Relaxed structures: Fm-3m PtIn2(111) on I41/amd TiO2(112)

5 cells of PtIn2(111) on 3 of TiO2(112), with [1-21] along [3-1-1]; the film is strained by +1.8% and −2.5% in the plane and +0.7% along its normal. The learned potential PET-MAD placed the film on the substrate, for up to three pairs of terminations. DFT then relaxed up to 6 Å on each side of the interface, with the rest of the substrate held and the rest of the film rigid, and the same atoms of each slab alone.

The interface (40 In, 96 O, 20 Pt and 48 Ti atoms), relaxed in r2SCAN+rVV10:
204
Lattice="5.3533 5.4594 0 -10.7065 5.4594 0 0 0 48" pbc="T T F"
O -0.078 2.22 7.402
O -6.616 4.95 7.404
O -1.263 4.95 7.404
O 4.09 4.95 7.404
O -5.431 7.679 7.402
O -0.078 7.679 7.402
Ti -1.125 1.005 8.389
Ti -5.57 3.733 8.389
Ti -0.217 3.733 8.389
Ti -6.478 6.464 8.389
Ti -1.125 6.464 8.389
Ti -5.57 9.193 8.389
O 0.067 0.151 9.383
O -1.406 2.88 9.384
O -5.286 5.611 9.383
O 0.067 5.611 9.383
O -6.759 8.339 9.384
O -1.406 8.339 9.384
O -4.019 3.515 9.646
O 1.334 3.515 9.646
O -8.027 6.245 9.645
O -2.674 6.245 9.645
O 2.68 6.245 9.645
O -4.019 8.975 9.646
Ti -2.759 2.453 10.672
Ti -9.287 5.182 10.668
Ti -3.934 5.182 10.668
Ti 1.419 5.182 10.668
Ti -8.112 7.912 10.672
Ti -2.759 7.912 10.672
O 1.326 1.464 11.637
O -8.019 4.193 11.639
O -2.665 4.193 11.639
O 2.688 4.193 11.639
O -4.028 6.923 11.637
O 1.326 6.923 11.637
O -1.363 2.121 12.022
O -5.33 4.851 12.021
O 0.023 4.851 12.021
O -6.716 7.58 12.022
O -1.363 7.58 12.022
O -5.33 10.311 12.021
Ti 0 1.102 12.983
Ti -6.692 3.832 12.983
Ti -1.338 3.832 12.983
Ti -5.353 6.561 12.983
Ti 0 6.562 12.983
Ti -6.692 9.291 12.983
O -5.353 2.831 13.956
O 0 2.831 13.956
O -6.692 5.561 13.956
O -1.338 5.561 13.956
O 4.015 5.561 13.956
O -5.353 8.291 13.956
O -2.677 3.52 14.343
O 2.677 3.52 14.343
O -9.368 6.25 14.343
O -4.015 6.25 14.343
O 1.338 6.249 14.343
O -2.677 8.979 14.343
Ti -4.015 2.519 15.316
Ti 1.338 2.519 15.316
Ti -8.03 5.249 15.316
Ti -2.677 5.249 15.316
Ti 2.677 5.249 15.316
Ti -4.015 7.979 15.316
O -2.677 1.519 16.289
O -4.015 4.249 16.289
O 1.338 4.249 16.289
O -8.03 6.979 16.289
O -2.677 6.979 16.289
O -4.015 9.708 16.289
O 0 2.208 16.676
O -6.692 4.937 16.676
O -1.338 4.937 16.676
O 4.015 4.937 16.676
O -5.353 7.667 16.676
O 0 7.667 16.676
Ti -1.338 1.207 17.649
Ti -5.353 3.937 17.649
Ti 0 3.937 17.649
Ti -6.692 6.667 17.649
Ti -1.338 6.667 17.649
Ti -5.353 9.396 17.649
O 0 0.207 18.622
O -1.338 2.937 18.622
O -5.353 5.666 18.622
O 0 5.666 18.622
O -6.692 8.396 18.622
O -1.338 8.396 18.622
O -4.015 3.625 19.009
O 1.338 3.625 19.009
O -8.03 6.355 19.009
O -2.677 6.355 19.009
O 2.677 6.355 19.009
O -4.015 9.084 19.009
Ti -2.677 2.625 19.982
Ti -9.368 5.354 19.982
Ti -4.015 5.354 19.982
Ti 1.338 5.354 19.982
Ti -8.03 8.084 19.982
Ti -2.677 8.084 19.982
O 1.306 1.615 20.966
O -8.006 4.343 20.978
O -2.635 4.349 20.951
O 2.716 4.343 20.963
O -4.037 7.069 20.986
O 1.311 7.074 20.976
O -1.362 2.248 21.354
O -5.325 4.981 21.381
O 0.027 4.982 21.358
O -6.708 7.713 21.378
O -1.36 7.714 21.364
O -5.336 10.445 21.368
Ti -0.063 1.276 22.282
Ti -6.649 4.015 22.292
Ti -1.285 4.006 22.275
Ti -5.398 6.741 22.306
Ti -0.055 6.734 22.283
Ti -6.632 9.464 22.29
O -5.409 2.904 23.396
O -0.043 2.909 23.386
O -6.669 5.641 23.397
O -1.306 5.629 23.373
O 4.04 5.651 23.415
O -5.37 8.376 23.404
O -2.69 3.578 23.542
O 2.678 3.608 23.573
O -9.381 6.301 23.571
O 1.317 6.286 23.612
O -2.668 9.03 23.625
O -4.045 6.314 23.659
Ti -3.882 2.749 24.546
Ti 1.515 2.697 24.521
Ti -2.819 5.421 24.57
Ti -8.196 5.468 24.583
Ti 2.517 5.464 24.595
Ti -3.838 8.165 24.6
O -2.809 1.553 25.65
O -3.859 4.223 25.62
O -8.138 6.98 25.588
O -2.648 6.958 25.61
O -3.969 9.709 25.647
O 1.469 4.187 25.658
In -2.744 2.471 27.733
In -5.958 5.731 27.713
In -1.754 6.865 27.694
In -4.852 10.088 27.717
In 1.532 3.66 27.829
Pt -5.275 3.192 28.604
Pt -0.998 4.366 28.615
Pt 3.408 5.413 28.669
Pt -8.475 6.522 28.673
Pt -4.218 7.578 28.682
In -0.239 1.858 29.496
In -7.75 3.986 29.5
In -3.483 5.06 29.51
In 0.852 6.173 29.494
In -6.669 8.347 29.523
In -5.269 3.203 31.365
In -0.983 4.306 31.378
In 3.303 5.393 31.407
In -8.473 6.468 31.407
In -4.194 7.562 31.416
Pt -0.263 1.791 32.282
Pt -7.757 3.962 32.286
Pt -3.476 5.049 32.291
Pt 0.804 6.154 32.278
Pt -6.693 8.336 32.294
In -2.752 2.554 33.23
In 1.53 3.646 33.23
In -5.964 5.83 33.23
In -1.682 6.921 33.23
In -4.894 10.197 33.23
In -0.272 1.771 35.063
In -3.484 5.046 35.063
In 0.799 6.138 35.063
In -6.696 8.322 35.063
In -2.413 9.414 35.063
Pt -2.761 2.526 36.002
Pt 1.522 3.618 36.002
Pt -5.973 5.802 36.002
Pt -1.69 6.894 36.002
Pt -4.902 10.169 36.002
In -5.25 3.286 36.934
In -0.967 4.378 36.934
In 3.316 5.47 36.934
In -8.461 6.562 36.934
In -4.179 7.654 36.934
In -2.765 2.503 38.76
In 1.517 3.595 38.76
In -5.977 5.779 38.76
In -1.695 6.871 38.76
In -4.907 10.146 38.76
Pt -5.257 3.25 39.703
Pt -0.974 4.342 39.703
Pt 3.308 5.434 39.703
Pt -8.469 6.526 39.703
Pt -4.186 7.618 39.703
In -0.254 1.82 40.556
In -7.748 4.003 40.556
In -3.466 5.095 40.556
In 0.817 6.187 40.556
In -6.678 8.371 40.556

The strained slab of Fm-3m PtIn2(111) alone (40 In and 20 Pt atoms), relaxed in r2SCAN+rVV10:
60
Lattice="5.3533 5.4594 0 -10.7065 5.4594 0 0 0 25.92" pbc="T T F"
In -2.755 2.486 6.499
In 1.528 3.577 6.499
In -5.967 5.761 6.499
In -1.684 6.853 6.499
In -4.896 10.129 6.499
Pt -5.239 3.243 7.421
Pt -0.957 4.335 7.421
Pt 3.326 5.427 7.421
Pt -8.451 6.518 7.421
Pt -4.169 7.61 7.421
In -0.235 1.813 8.317
In -7.729 3.996 8.317
In -3.447 5.088 8.317
In 0.836 6.18 8.317
In -6.659 8.364 8.317
In -5.26 3.192 10.179
In -0.978 4.284 10.179
In 3.305 5.376 10.179
In -8.472 6.468 10.179
In -4.19 7.56 10.179
Pt -0.266 1.77 11.102
Pt -3.478 5.046 11.102
Pt 0.805 6.138 11.102
Pt -6.69 8.321 11.102
Pt -2.407 9.413 11.102
In -2.753 2.546 12.036
In 1.53 3.638 12.036
In -5.964 5.822 12.036
In -1.682 6.914 12.036
In -4.894 10.189 12.036
In -0.272 1.763 13.87
In -3.484 5.039 13.87
In 0.798 6.13 13.87
In -6.696 8.314 13.87
In -2.413 9.406 13.87
Pt -2.761 2.518 14.809
Pt 1.522 3.61 14.809
Pt -5.973 5.794 14.809
Pt -1.69 6.886 14.809
Pt -4.902 10.162 14.809
In -5.25 3.278 15.74
In -0.967 4.37 15.74
In 3.316 5.462 15.74
In -8.462 6.554 15.74
In -4.179 7.646 15.74
In -2.765 2.495 17.566
In 1.517 3.587 17.566
In -5.977 5.771 17.566
In -1.695 6.863 17.566
In -4.907 10.139 17.566
Pt -5.257 3.242 18.51
Pt -0.974 4.334 18.51
Pt 3.308 5.426 18.51
Pt -8.469 6.518 18.51
Pt -4.186 7.61 18.51
In -0.254 1.812 19.362
In -7.748 3.996 19.362
In -3.466 5.087 19.362
In 0.817 6.179 19.362
In -6.678 8.363 19.362
